Relaxed crystal structures

ScMo2O6 (P21/c), relaxed in r2SCAN:
{"group": "P2_1/c", "cell": {"a": 7.537, "b": 4.816, "c": 5.666, "beta": 97.05}, "sites": [["Sc", "2a", 0, 0, 0], ["Mo", "4e", 0.3437, 0.0107, 0.3744], ["O", "4e", 0.116, 0.6817, 0.8193], ["O", "4e", 0.2516, 0.214, 0.0682], ["O", "4e", 0.4321, 0.7242, 0.1569]]}

ScMo2O6 (P42/mnm), relaxed in r2SCAN:
{"group": "P4_2/mnm", "cell": {"a": 4.697, "c": 9.381}, "sites": [["Sc", "2a", 0, 0, 0], ["Mo", "4e", 0, 0, 0.3324], ["O", "4f", 0.3128, 0.3128, 0], ["O", "8j", 0.2952, 0.2952, 0.3245]]}
